Relaxed point defects in ScC2AlBe (P3m1)

Each is one defect in a periodic cell, named by the atoms that it adds and removes. Nearby atoms may have rearranged, and its site needn't be the most stable one. Unless it was free, the lattice is the bulk crystal's, which may come from another functional.

One Be vacancy (Al16Be15C32Sc16), relaxed in r2SCAN:
79
Lattice="-1.6399 -8.521 5.5501 -8.1994 2.8403 -5.5501 13.119 -22.7227 11.1001" pbc="T T T"
Be -4.913 -0.943 -1.953
C -6.557 -1.892 -1.463
C -3.292 -1.865 -1.455
C -4.924 -4.734 -1.448
Sc -3.234 -5.703 -0.225
Sc -6.576 -5.67 -0.078
Sc -4.921 -2.842 -0.105
Sc -1.635 -2.802 -0.09
C -3.289 -9.47 1.447
C 0.01 -9.471 1.437
C -4.926 -6.634 1.447
C -1.635 -6.624 1.393
C 0.001 -3.767 1.452
Al -3.27 -7.568 2.034
Al 0 -7.571 2.037
Al -1.637 -4.735 2.037
Al -4.924 -10.417 2.077
Al -1.639 -10.393 2.055
Al -6.563 -7.577 2.077
Al 1.623 -4.743 2.062
Be -4.876 -12.255 3.592
Be 1.617 -12.321 3.59
Be -1.678 -12.245 3.577
Be -0.004 -9.454 3.584
Be 3.25 -9.521 3.595
Be -3.277 -9.443 3.573
Be -1.632 -6.623 3.569
Be 1.641 -6.635 3.574
C 1.673 -16.105 4.081
C 0 -13.255 4.094
C 3.261 -13.286 4.097
C -3.278 -13.079 4.127
C -1.632 -10.381 4.081
C 1.604 -10.415 4.097
C -3.274 -7.571 4.062
C 0.004 -7.569 4.063
Sc -1.682 -14.226 5.316
Sc 3.304 -17.052 5.445
Sc 1.636 -14.218 5.445
Sc -0.016 -11.357 5.445
Sc -1.636 -8.495 5.445
Sc 0.035 -17.057 5.46
Sc 4.921 -14.222 5.472
Sc 3.253 -11.377 5.459
C 4.927 -17.985 6.824
C 3.281 -20.798 7.028
C 6.559 -20.804 7.018
C 1.668 -18.004 7.028
C 0.017 -15.158 7.002
C 3.301 -15.161 7.018
C 6.544 -15.152 7.013
C 1.628 -12.315 7.002
Al 1.635 -21.774 7.63
Al 4.922 -21.752 7.643
Al -0.001 -18.94 7.63
Al 1.661 -16.105 7.643
Al 8.183 -16.105 7.633
Al 3.385 -18.875 7.717
Al 6.467 -18.877 7.707
Al 4.924 -16.205 7.707
Be 1.65 -23.68 9.134
Be 4.913 -23.665 9.124
Be 3.219 -20.828 9.145
Be 6.627 -20.818 9.142
Be 9.862 -20.84 9.123
Be 8.235 -18.053 9.127
C 3.286 -24.615 9.613
C 8.218 -21.801 9.645
C 4.917 -21.779 9.652
C 3.131 -19.022 9.685
C 6.713 -19.022 9.677
Sc 4.923 -19.832 10.875
Sc 4.908 -25.57 10.988
Sc 6.558 -22.723 10.995
Sc 9.864 -22.708 11.022
C 9.842 -26.499 12.537
C 6.548 -26.521 12.563
C 8.193 -23.673 12.558
Al 8.219 -27.466 13.155
